Relaxed structures: P63/mmc NbSe2(0001) on Pm-3n V3Ge(111)

4 cells of NbSe2(0001) on 1 of V3Ge(111), with [2-1-10] along [10-1]; the film is strained by −3.5% and −3.5% in the plane and +2.2% along its normal. The learned potential PET-MAD placed the film on the substrate, for up to three pairs of terminations. DFT then relaxed up to 6 Å on each side of the interface, with the rest of the substrate held and the rest of the film rigid, and the same atoms of each slab alone.

The interface (9 Ge, 8 Nb, 16 Se and 27 V atoms), relaxed in r2SCAN+rVV10:
60
Lattice="6.6889 0 0 -3.3445 5.7928 0 0 0 36" pbc="T T F"
Ge 3.335 5.79 6.568
V 4.091 0.483 7.245
V 1.71 1.997 7.244
V 4.218 3.307 7.243
Ge -0.004 3.861 7.913
V 1.689 0.102 8.479
V 5.751 1.415 8.481
V 2.582 4.275 8.481
Ge 3.341 1.931 9.277
V 0.837 2.383 9.873
V -1.704 3.874 9.875
V 0.858 5.33 9.873
Ge 6.686 0 10.541
V 2.495 0.468 11.243
V 5.034 1.928 11.241
V 2.502 3.397 11.242
Ge 0 3.862 11.898
V 5.017 0 12.581
V 0.836 1.448 12.581
V -2.508 4.345 12.581
Ge 3.345 1.932 13.295
V -0.823 2.38 13.956
V 1.696 3.891 13.954
V -0.874 5.317 13.956
Ge 0 0.001 14.628
V 4.246 0.407 15.274
V 1.572 1.913 15.275
V 4.215 3.476 15.276
Ge -0.001 3.863 15.959
V -0.781 1.472 16.782
V 2.458 4.387 16.779
V -1.682 5.733 16.784
Ge 3.343 1.932 16.946
V 1.18 2.707 17.983
V -1.597 3.424 17.981
V 0.421 5.463 17.98
Se 1.67 0.797 19.479
Se 5.162 1.056 19.48
Se 3.193 3.95 19.478
Se -0.003 3.865 19.756
Nb -0.002 0.003 21.325
Nb 3.41 0.074 21.318
Nb 1.697 2.804 21.316
Nb 4.918 2.924 21.318
Se 1.696 0.93 23.029
Se 5.035 1.011 23.03
Se -0.002 3.865 22.993
Se 3.295 3.862 23.03
Se -0.012 1.94 26.092
Se 3.333 1.94 26.092
Se -1.684 4.836 26.092
Se 1.66 4.836 26.092
Nb 3.333 0.005 27.785
Nb 6.677 0.005 27.785
Nb 1.661 2.902 27.785
Nb 5.005 2.902 27.785
Se -0.013 1.937 29.501
Se 3.331 1.937 29.501
Se -1.686 4.833 29.501
Se 1.659 4.833 29.501

The strained slab of P63/mmc NbSe2(0001) alone (8 Nb and 16 Se atoms), relaxed in r2SCAN+rVV10:
24
Lattice="6.6889 0 0 -3.3445 5.7928 0 0 0 23.04" pbc="T T F"
Se 1.664 0.972 6.633
Se 5.009 0.972 6.633
Se -0.009 3.868 6.633
Se 3.336 3.868 6.633
Nb 3.335 0.004 8.35
Nb 6.68 0.004 8.349
Nb 1.663 2.901 8.35
Nb 5.009 2.901 8.349
Se 1.663 0.969 10.042
Se 5.007 0.968 10.04
Se -0.008 3.866 10.042
Se 3.336 3.865 10.042
Se -0.014 1.953 12.998
Se 3.33 1.953 12.998
Se -1.686 4.849 12.998
Se 1.658 4.849 12.998
Nb 3.331 0.018 14.691
Nb 6.675 0.018 14.691
Nb 1.658 2.915 14.691
Nb 5.003 2.915 14.691
Se -0.016 1.95 16.407
Se 3.329 1.95 16.407
Se -1.688 4.846 16.407
Se 1.657 4.846 16.407

The interface (9 Ge, 8 Nb, 16 Se and 27 V atoms), relaxed in r2SCAN+rVV10:
60
Lattice="6.6889 0 0 -3.3445 5.7928 0 0 0 36" pbc="T T F"
V 4.018 0.544 6.533
V 1.8 2.017 6.534
V 4.191 3.204 6.533
Ge -0.006 3.858 7.035
V 1.689 0.103 7.688
V 5.749 1.416 7.69
V 2.584 4.271 7.688
Ge 3.341 1.928 8.589
V 0.805 2.376 9.046
V -1.694 3.905 9.046
V 0.881 5.302 9.045
Ge 3.342 5.792 9.764
V 2.49 0.45 10.474
V 5.051 1.931 10.47
V 2.49 3.409 10.472
Ge -0.001 3.861 11.099
V 5.017 0 11.789
V 0.836 1.448 11.789
V -2.508 4.345 11.789
Ge 3.344 1.931 12.472
V -0.85 2.382 13.157
V 1.705 3.867 13.155
V -0.86 5.336 13.159
Ge 6.687 0 13.861
V 4.194 0.461 14.49
V 1.643 1.93 14.49
V 4.187 3.405 14.491
Ge -0.002 3.863 15.12
V -0.809 1.546 15.884
V 2.408 4.324 15.883
V -1.606 5.72 15.88
Ge 3.341 1.931 16.429
V 1.022 2.666 17.232
V -1.555 3.573 17.226
V 0.522 5.352 17.232
Ge 0.001 0.001 17.618
Se 3.373 0.006 19.689
Se -1.688 2.94 19.689
Se 1.646 2.882 19.692
Se -0.004 0.011 19.967
Nb 3.342 1.94 21.423
Nb -0.017 2.03 21.486
Nb -1.595 4.803 21.486
Nb 1.595 4.792 21.487
Se -0.004 0.012 23.13
Se 3.348 0.037 23.181
Se 1.687 2.888 23.176
Se 4.986 2.903 23.179
Se 1.67 0.977 26.178
Se 5.015 0.977 26.178
Se -0.002 3.873 26.178
Se 3.343 3.873 26.178
Nb -0.002 1.939 27.871
Nb 3.343 1.939 27.871
Nb -1.674 4.835 27.871
Nb 1.671 4.835 27.871
Se 1.669 0.974 29.587
Se 5.013 0.974 29.587
Se -0.003 3.87 29.587
Se 3.341 3.87 29.587
